Relaxed structures from a DFT study of self-trapped holes (a peroxide at charge +2) in amorphous In-Ga-Zn oxide (In:Ga:Zn = 2:1:2)

They can include metastable forms and reference structures, such as a clean host or a free molecule. Learned potentials proposed many of the starting structures, and made any amorphous part.

A periodic cell (Ga14In28O91Zn28, charge +2), relaxed in r2SCAN:
161
Lattice="12.7228 0 0 0 12.7228 0 0 0 12.7228" pbc="T T T"
O 4.933 9.101 0.134
Zn 8.856 0.901 0.267
Zn 0.976 6.724 0.31
Ga 4.691 11.115 0.282
Ga 1.854 12.571 0.408
O 5.194 0.436 0.456
O 12.55 2.538 0.528
O 3.516 3.791 0.584
In 8.577 7.083 0.559
O 7.742 9.136 0.569
Ga 1.642 2.843 0.671
Zn 1.428 9.582 0.677
O 2.897 11.076 0.69
O 9.186 5.118 1.022
O 7.932 12.045 0.953
O 6.752 3.045 1.11
O 12.443 8.133 1.11
Ga 11.323 12.318 1.113
O 2.509 1.312 1.339
O 10.519 10.592 1.306
In 4.566 2.22 1.39
O 0.387 12.118 1.445
O 6.505 6.696 1.501
Ga 8.653 10.491 1.474
O 7.625 1.996 1.702
O 2.329 6.764 1.708
O 10.29 0.878 1.996
Zn 3.114 5.076 2.019
In 5.863 8.75 2.003
O 5.357 10.905 2.072
In 6.428 0.029 2.237
Zn 11.625 2.412 2.166
O 1.561 3.868 2.311
O 9.655 7.589 2.359
Ga 11.515 7.83 2.647
O 1.746 9.544 2.71
Zn 3.499 10.689 2.927
In 9.838 5.372 2.961
Zn 1.127 0.066 3.11
Ga 2.555 7.905 3.088
O 5.072 1.449 3.267
O 8.653 10.271 3.317
O 10.467 3.428 3.376
O 4.374 4.984 3.441
O 11.748 6.176 3.378
O 4.207 8.694 3.43
In 6.248 5.887 3.515
In 8.952 1.92 3.56
O 0.176 1.726 3.66
O 6.797 8.026 3.771
Zn 10.553 10.808 3.758
Zn 8.693 8.308 3.934
O 7.564 0.333 3.976
Ga 1.305 3.182 3.958
O 11.656 9.117 3.957
O 12.179 11.84 3.99
O 2.712 12.096 3.995
O 8.105 5.292 4.126
Zn 0.629 10.27 4.121
Zn 3.546 1.051 4.576
O 2.075 7.064 4.699
Zn 0.175 6.129 4.904
Zn 6.238 1.622 4.987
Zn 3.484 5.594 5.064
O 5.884 10.635 5.133
In 7.843 11.31 5.098
O 2.5 2.551 5.205
O 0.352 4.23 5.181
In 11.966 0.722 5.309
O 10.123 1.559 5.267
Zn 11.197 3.485 5.304
O 7.707 2.753 5.413
In 5.498 8.532 5.36
O 5.323 6.36 5.508
O 9.437 7.732 5.574
O 9.799 10.755 5.646
Zn 8.37 4.566 5.916
In 11.122 8.853 6.021
O 4.913 0.745 6.067
O 0.789 10.041 6.052
O 12.566 7.339 6.407
In 1.856 8.322 6.447
In 4.365 11.329 6.363
O 10.184 4.555 6.513
O 3.832 9.139 6.629
Zn 8.783 1.709 6.712
O 2.801 5.127 6.843
O 8.041 12.558 6.894
O 12.298 2.313 6.986
In 1.445 3.426 6.994
Zn 8.269 7.35 6.975
O 11.823 12.408 7.059
O 6.695 8.532 7.195
In 5.549 5.28 7.264
O 2.869 12.298 7.33
O 7.618 5.56 7.597
In 9.956 11.499 7.642
In 0.985 11.556 7.569
O 5.259 3.366 7.863
O 10.784 9.596 7.911
In 4.182 1.419 7.971
Zn 12.638 6.689 8.219
O 9.772 2.088 8.348
O 5.392 11.028 8.258
Ga 6.909 12.124 8.335
In 10.867 3.939 8.356
O 0.121 4.779 8.368
O 1.771 7.532 8.433
Ga 11.74 1.193 8.494
Ga 2.878 6.022 8.482
O 4.604 6.618 8.521
O 2.443 2.436 8.594
In 4.948 8.696 8.56
O 9.014 7.715 8.95
Zn 7.696 9.2 8.891
O 6.202 0.982 8.955
O 8.248 11.025 9.033
O 0.639 0.422 9.078
O 0.527 10.392 9.178
Zn 6.351 3.036 9.363
O 10.702 12.517 9.396
Ga 10.495 8.761 9.488
In 8.274 5.831 9.672
Zn 4.058 11.245 9.848
O 2.463 5.073 9.941
O 10.299 5.257 9.928
O 11.985 7.653 9.852
O 3.756 0.436 9.992
O 11.892 2.623 9.952
O 3.49 9.38 9.984
Ga 2.031 1.234 10.103
Zn 8.965 1.982 10.132
O 7.927 3.739 10.142
O 6.402 8.507 10.111
In 1.339 8.869 10.2
In 0.673 4.102 10.342
In 12.408 11.757 10.602
Zn 9.287 11.806 10.663
O 10.244 10.054 10.802
O 7.999 0.512 11.065
In 5.81 0.7 11.123
O 5.376 2.814 11.089
Ga 11.277 6.314 11.064
In 3.797 4.136 11.213
O 5.511 11.271 11.336
O 1.975 2.793 11.4
O 1.325 0.124 11.46
O 4.308 6.14 11.625
Zn 3.834 8.023 11.63
O 7.583 5.975 11.673
Zn 6.53 9.524 11.67
Zn 11.446 1.991 11.783
O 0.021 5.52 11.8
O 0.24 10.15 11.896
O 9.556 2.47 12.03
O 10.206 7.475 11.986
O 1.945 8.113 12.021
O 11.02 12.719 12.053
In 8.155 3.958 12.364
Zn 5.848 6.228 12.527
In 11.205 9.257 12.509

A periodic cell (Ga14In28O91Zn28, charge +2), relaxed in HSE06:
161
Lattice="12.7228 0 0 0 12.7228 0 0 0 12.7228" pbc="T T T"
O 4.922 9.109 0.145
Zn 8.839 0.906 0.266
Zn 0.957 6.74 0.313
Ga 4.681 11.123 0.294
Ga 1.844 12.573 0.399
O 5.2 0.445 0.454
O 12.548 2.554 0.531
O 3.522 3.777 0.595
In 8.581 7.096 0.56
O 7.738 9.138 0.579
Ga 1.638 2.839 0.673
Zn 1.409 9.59 0.676
O 2.888 11.084 0.686
O 9.178 5.138 1.029
O 7.926 12.043 0.965
O 6.779 3.024 1.093
O 12.418 8.144 1.115
Ga 11.308 12.312 1.088
O 2.507 1.31 1.317
O 10.506 10.592 1.275
In 4.558 2.205 1.385
O 0.37 12.135 1.427
O 6.505 6.717 1.5
Ga 8.649 10.492 1.481
O 7.621 2.001 1.697
O 2.305 6.759 1.722
O 10.286 0.872 1.982
Zn 3.112 5.074 2.022
In 5.845 8.754 2.005
O 5.352 10.915 2.073
In 6.427 0.033 2.231
Zn 11.613 2.404 2.167
O 1.574 3.85 2.319
O 9.644 7.592 2.362
Ga 11.497 7.836 2.652
O 1.732 9.539 2.712
Zn 3.479 10.694 2.922
In 9.823 5.374 2.96
Zn 1.098 0.07 3.097
Ga 2.552 7.91 3.087
O 5.074 1.451 3.254
O 8.659 10.281 3.322
O 10.437 3.43 3.364
O 4.381 5.035 3.441
O 11.718 6.188 3.393
O 4.199 8.704 3.426
In 6.248 5.911 3.514
In 8.95 1.912 3.558
O 0.158 1.729 3.671
O 6.771 8.04 3.774
Zn 10.554 10.805 3.785
Zn 8.671 8.312 3.926
O 7.565 0.33 3.964
Ga 1.299 3.173 3.963
O 11.645 9.11 3.979
O 12.18 11.838 3.998
O 2.691 12.114 3.963
O 8.095 5.307 4.119
Zn 0.626 10.265 4.143
Zn 3.546 1.034 4.584
O 2.078 7.082 4.708
Zn 0.179 6.132 4.9
Zn 6.238 1.623 4.979
Zn 3.495 5.623 5.075
In 7.846 11.326 5.101
O 10.137 1.551 5.248
O 2.484 2.536 5.205
O 0.352 4.23 5.176
O 5.904 10.63 5.172
In 11.97 0.716 5.314
Zn 11.197 3.482 5.288
O 7.725 2.741 5.396
In 5.5 8.534 5.376
O 5.338 6.362 5.527
O 9.394 7.73 5.577
O 9.781 10.746 5.658
Zn 8.374 4.561 5.904
In 11.08 8.809 6.019
O 4.916 0.742 6.071
O 0.867 10.059 6.057
O 12.565 7.354 6.403
In 4.399 11.318 6.405
O 10.184 4.527 6.518
In 1.866 8.326 6.454
O 3.849 9.127 6.645
Zn 8.809 1.705 6.704
O 2.792 5.119 6.843
O 8.057 12.561 6.895
O 12.309 2.305 6.987
In 1.452 3.414 6.986
Zn 8.245 7.347 6.997
O 11.847 12.399 7.05
O 6.675 8.522 7.215
In 5.557 5.281 7.275
O 2.892 12.279 7.335
O 7.617 5.548 7.609
In 9.981 11.484 7.638
In 1.006 11.558 7.572
O 5.275 3.368 7.848
O 10.79 9.578 7.896
In 4.196 1.419 7.97
Zn 12.646 6.686 8.21
In 10.891 3.925 8.347
O 5.425 11.03 8.274
Ga 6.934 12.134 8.34
O 9.788 2.089 8.355
O 0.129 4.774 8.37
O 1.779 7.524 8.426
Ga 11.755 1.189 8.494
Ga 2.874 6.003 8.479
O 4.598 6.599 8.526
O 2.455 2.42 8.57
In 4.941 8.669 8.573
Zn 7.681 9.206 8.903
O 6.208 0.979 8.96
O 9.001 7.713 8.961
O 8.27 11.026 9.017
O 0.652 0.421 9.074
O 0.55 10.401 9.181
Zn 6.332 3.038 9.378
O 10.728 12.5 9.377
Ga 10.489 8.756 9.477
In 8.294 5.813 9.668
O 11.977 7.651 9.839
Zn 4.082 11.24 9.843
O 11.91 2.626 9.948
O 2.473 5.056 9.94
O 10.309 5.253 9.906
O 3.763 0.437 9.983
O 3.489 9.372 9.976
Ga 2.045 1.238 10.093
Zn 8.957 1.998 10.136
O 6.385 8.527 10.122
O 7.911 3.746 10.162
In 1.348 8.872 10.187
In 0.678 4.107 10.342
Zn 9.311 11.815 10.649
In 12.431 11.763 10.595
O 10.228 10.031 10.795
Ga 11.276 6.317 11.048
O 7.998 0.513 11.063
In 5.806 0.703 11.121
O 5.34 2.804 11.079
In 3.788 4.14 11.236
O 1.334 0.129 11.449
O 1.972 2.8 11.398
O 5.5 11.284 11.354
O 7.609 5.976 11.669
O 4.304 6.132 11.661
Zn 3.817 8.015 11.652
Zn 6.516 9.537 11.685
Zn 11.449 1.998 11.784
O 0.018 5.526 11.781
O 0.223 10.155 11.888
O 9.556 2.477 12.032
O 10.217 7.465 11.996
O 1.924 8.123 12.01
O 11.025 12.718 12.03
In 8.179 3.968 12.374
Zn 5.878 6.234 12.507
In 11.198 9.257 12.494

A periodic cell (Ga14In28O91Zn28, charge +1, net moment 1 μB), relaxed in HSE06:
161
Lattice="12.7228 0 0 0 12.7228 0 0 0 12.7228" pbc="T T T"
Zn 5.878 5.646 0.02
O 4.956 9.219 0.169
Zn 8.944 0.853 0.302
Zn 0.995 6.772 0.312
Ga 4.759 11.221 0.31
O 5.267 0.619 0.401
In 8.055 3.65 0.404
O 3.298 3.911 0.433
Ga 1.93 12.639 0.382
O 12.539 2.613 0.534
In 8.504 7.002 0.575
O 7.764 9.119 0.584
Ga 1.62 2.899 0.67
Zn 1.427 9.659 0.675
O 2.962 11.146 0.711
O 6.042 3.886 0.793
O 7.955 12.008 0.897
O 12.426 8.122 1.12
Ga 11.403 12.281 1.093
O 2.576 1.404 1.248
In 4.62 2.435 1.334
O 9.152 5.122 1.25
O 10.545 10.583 1.286
O 0.471 12.126 1.409
O 6.441 6.756 1.527
Ga 8.674 10.482 1.476
O 2.356 6.797 1.707
O 7.888 1.977 1.761
O 10.441 0.819 2.022
Zn 3.074 5.082 2.042
In 5.879 8.795 2.003
In 6.521 0.213 2.147
O 5.436 11.026 2.069
Zn 11.668 2.415 2.217
O 1.565 3.862 2.36
O 9.628 7.595 2.373
Ga 11.476 7.821 2.643
O 1.746 9.571 2.69
Zn 3.548 10.747 2.889
Zn 1.137 0.024 3.118
Ga 2.576 7.951 3.077
O 5.102 1.583 3.201
In 9.822 5.384 3.155
O 8.68 10.282 3.314
O 10.497 3.422 3.449
O 4.344 5.041 3.448
O 11.721 6.202 3.438
O 4.212 8.769 3.407
In 9.013 1.838 3.524
In 6.226 5.92 3.507
O 0.222 1.698 3.682
O 6.774 8.063 3.791
Zn 10.571 10.796 3.791
Zn 8.674 8.315 3.938
O 7.533 0.309 3.983
Ga 1.315 3.169 3.996
O 11.65 9.089 3.978
O 12.221 11.807 3.993
O 2.764 12.14 3.967
Zn 0.629 10.212 4.141
O 8.04 5.303 4.213
Zn 3.6 1.109 4.503
O 2.069 7.114 4.689
Zn 0.198 6.13 4.919
Zn 6.257 1.635 4.96
Zn 3.459 5.621 5.083
In 7.835 11.306 5.071
O 10.128 1.437 5.229
O 2.536 2.577 5.216
O 0.36 4.233 5.197
O 5.889 10.618 5.192
In 11.994 0.684 5.31
Zn 11.211 3.429 5.377
In 5.491 8.543 5.38
O 7.735 2.704 5.48
O 5.274 6.396 5.518
O 9.397 7.697 5.585
O 9.78 10.688 5.652
O 4.909 0.733 6.029
Zn 8.318 4.513 5.998
In 11.077 8.789 6.023
O 0.836 10.027 6.063
In 4.344 11.341 6.348
O 12.559 7.33 6.436
In 1.845 8.301 6.477
O 10.157 4.47 6.574
O 3.812 9.122 6.639
Zn 8.828 1.636 6.702
O 12.343 2.236 6.914
O 2.721 5.176 6.859
O 8.07 12.484 6.887
In 1.428 3.42 6.989
Zn 8.248 7.334 7.02
O 11.812 12.349 7.046
O 6.658 8.512 7.231
In 5.538 5.331 7.272
O 2.838 12.295 7.288
O 7.571 5.591 7.591
In 9.955 11.423 7.639
In 0.974 11.538 7.572
O 5.185 3.386 7.708
In 4.164 1.424 7.908
O 10.744 9.508 7.92
Zn 12.606 6.653 8.247
O 5.365 11.01 8.238
O 9.885 1.934 8.327
Ga 6.905 12.069 8.295
In 10.764 3.894 8.442
O 0.073 4.735 8.384
Ga 11.693 1.143 8.462
Ga 2.849 6.012 8.508
O 1.743 7.519 8.466
In 4.915 8.706 8.547
O 2.445 2.438 8.555
O 4.573 6.609 8.579
O 6.199 0.937 8.869
O 8.953 7.651 9.033
Zn 7.649 9.135 8.951
O 8.221 10.966 9.019
O 0.602 0.424 9.065
Zn 6.417 2.986 9.095
O 0.548 10.392 9.192
O 10.734 12.381 9.396
Ga 10.441 8.707 9.514
O 8.084 3.664 9.552
In 8.271 5.716 9.78
Zn 4.084 11.267 9.848
O 3.756 0.454 9.915
O 10.331 5.276 9.949
O 11.963 7.646 9.891
Ga 2.016 1.196 10.046
O 11.847 2.627 9.977
O 2.461 5.088 10.002
O 3.471 9.404 9.973
Zn 8.926 2.049 10.18
O 6.291 8.561 10.161
In 1.322 8.861 10.213
In 0.63 4.096 10.34
Zn 9.268 11.776 10.618
In 12.425 11.752 10.612
O 5.382 2.813 10.808
O 10.154 9.973 10.838
O 8.023 0.512 11.027
In 5.851 0.741 11.049
In 3.731 3.915 11.078
Ga 11.273 6.301 11.114
O 1.912 2.712 11.296
O 5.52 11.343 11.342
O 1.415 0.015 11.409
O 4.444 6.228 11.608
Zn 3.909 8.213 11.623
Zn 6.566 9.564 11.717
Zn 11.383 2.052 11.823
O 0.05 5.534 11.804
O 7.591 5.775 11.753
O 0.196 10.111 11.894
O 2.007 8.144 12.02
O 11.066 0.03 12.057
O 9.471 2.538 12.071
O 10.189 7.407 12.07
In 11.167 9.211 12.515
